Relaxed crystal structures

LaAsS (Pnma), relaxed in PBE:
{"group": "Pnma", "cell": {"a": 17.787, "b": 3.984, "c": 4.072}, "sites": [["La", "4c", 0.1469, 0.25, 0.7346], ["As", "4c", 0.0022, 0.25, 0.2017], ["S", "4c", 0.3146, 0.25, 0.7371]]}

LaPS (Pnma), relaxed in PBE:
{"group": "Pnma", "cell": {"a": 7.429, "b": 3.816, "c": 9.609}, "sites": [["La", "4c", 0.2009, 0.25, 0.1564], ["P", "4c", 0.0802, 0.25, 0.4621], ["S", "4c", 0.0982, 0.25, 0.842]]}

NdTeCl (Pnma), relaxed in PBE:
{"group": "Pnma", "cell": {"a": 7.92, "b": 4.446, "c": 9.386}, "sites": [["Nd", "4c", 0.2633, 0.25, 0.1339], ["Cl", "4c", 0.1351, 0.25, 0.4404], ["Te", "4c", 0.0393, 0.25, 0.8351]]}

ScTeCl (Pmmn), relaxed in PBE:
{"group": "Pmmn", "origin": 2, "cell": {"a": 3.904, "b": 5.853, "c": 8.5}, "sites": [["Sc", "2a", 0.25, 0.25, 0.1339], ["Te", "2b", 0.25, 0.75, 0.1233], ["Cl", "2b", 0.25, 0.75, 0.6775]]}

BaSbCl (Pnma), relaxed in PBE:
{"group": "Pnma", "cell": {"a": 19.649, "b": 4.423, "c": 4.512}, "sites": [["Ba", "4c", 0.1435, 0.25, 0.7301], ["Sb", "4c", 0.0017, 0.25, 0.2159], ["Cl", "4c", 0.3091, 0.25, 0.7327]]}

BaAsCl (Pnma), relaxed in PBE:
{"group": "Pnma", "cell": {"a": 19.32, "b": 4.111, "c": 4.406}, "sites": [["Ba", "4c", 0.136, 0.25, 0.7093], ["As", "4c", 0.0035, 0.25, 0.1833], ["Cl", "4c", 0.3092, 0.25, 0.7102]]}

SrAsCl (Pnma), relaxed in PBE:
{"group": "Pnma", "cell": {"a": 7.814, "b": 3.882, "c": 10.817}, "sites": [["Sr", "4c", 0.2445, 0.25, 0.1814], ["As", "4c", 0.0966, 0.25, 0.4686], ["Cl", "4c", 0.0478, 0.25, 0.8354]]}

BaSbCl (Pnma), relaxed in PBE:
{"group": "Pnma", "cell": {"a": 8.265, "b": 4.264, "c": 12.522}, "sites": [["Ba", "4c", 0.2486, 0.25, 0.1872], ["Sb", "4c", 0.1091, 0.25, 0.4697], ["Cl", "4c", 0.0363, 0.25, 0.8126]]}

ZrCl2 (Pnma), relaxed in PBE:
{"group": "Pnma", "cell": {"a": 6.238, "b": 3.338, "c": 15.14}, "sites": [["Zr", "4c", 0.2011, 0.25, -0.0031], ["Cl", "4c", 0.9223, 0.25, 0.1259], ["Cl", "4c", 0.5751, 0.25, 0.9028]]}

ZrBrCl (Pnma), relaxed in PBE:
{"group": "Pnma", "cell": {"a": 6.322, "b": 3.426, "c": 15.639}, "sites": [["Zr", "4c", 0.2012, 0.25, 0.997], ["Br", "4c", 0.9211, 0.25, 0.1313], ["Cl", "4c", 0.5761, 0.25, 0.9083]]}

HfCl2 (Pnma), relaxed in PBE:
{"group": "Pnma", "cell": {"a": 6.164, "b": 3.277, "c": 15.326}, "sites": [["Hf", "4c", 0.1989, 0.25, 0.9964], ["Cl", "4c", 0.922, 0.25, 0.1268], ["Cl", "4c", 0.5727, 0.25, 0.9042]]}
